Relaxed point defects in Rb2ZnSiH6 (R-3m)

Each is one defect in a periodic cell, named by the atoms that it adds and removes. Nearby atoms may have rearranged, and its site needn't be the most stable one. Unless it was free, the lattice is the bulk crystal's, which may come from another functional.

One Zn vacancy (H36Rb12Si6Zn5), relaxed in r2SCAN:
59
Lattice="9.0378 5.218 0 -18.0757 -20.872 0 -12.0505 -6.9573 -12.3988" pbc="T T T"
H -9.841 -5.682 -11.85
H -15.054 -14.739 -11.849
H -11.254 -10.886 -11.849
H -26.778 -24.571 -11.487
H -22.899 -21.9 -11.452
H -16.155 -16.75 -11.525
H -13.546 -10.833 -11.525
H -12.34 -8.881 -11.452
H -7.554 -5.687 -11.487
Si -15.05 -15.919 -10.907
Si -12.274 -10.292 -10.907
Si -8.82 -5.092 -10.906
Rb -21.097 -19.137 -10.129
Rb -9.046 -8.702 -10.129
Rb -6.036 -3.485 -9.794
Zn -15.086 -15.635 -8.505
Zn -12.045 -10.466 -8.505
Zn -0.027 -0.016 -8.504
H -19.447 -20.134 -7.985
H -16.411 -14.85 -7.986
H -13.758 -14.849 -7.988
H -12.028 -12.005 -7.986
H -10.701 -9.709 -7.988
H -9.084 -6.775 -7.985
H -15.081 -17.122 -7.82
H -4.293 -4.499 -7.82
H 1.259 0.727 -7.819
Rb -3.013 -1.739 -7.31
Rb -18.101 -17.392 -7.233
Rb -6.036 -6.98 -7.233
Rb -15.034 -15.684 -5.057
Rb -3.024 -5.178 -5.057
Rb -0.041 -0.024 -5.062
H -12.055 -16.078 -4.756
H -4.158 -2.4 -4.755
H -1.876 -2.401 -4.756
H -9.087 -10.652 -4.453
H -4.731 -7.761 -4.453
H -16.742 -18.127 -4.438
H -10.349 -12.977 -4.444
H -7.375 -7.692 -4.444
H -5.994 -5.436 -4.438
Zn -9.048 -12.176 -3.857
Zn -6.031 -6.965 -3.857
Si -3.017 -1.742 -3.833
H -13.204 -16.732 -2.917
H -3.017 -3.069 -2.917
H -1.868 -1.078 -2.917
Rb -12.055 -14.209 -2.395
Rb -0.257 -3.335 -2.395
Rb 3.261 1.883 -2.391
Si -9.042 -12.164 -1.455
Si -6.017 -6.966 -1.455
H -9.342 -13.455 -0.726
H -7.763 -11.779 -0.744
H -10.004 -11.25 -0.729
H -5.707 -8.256 -0.729
H -5.045 -6.052 -0.744
H 1.752 -1.362 -0.726
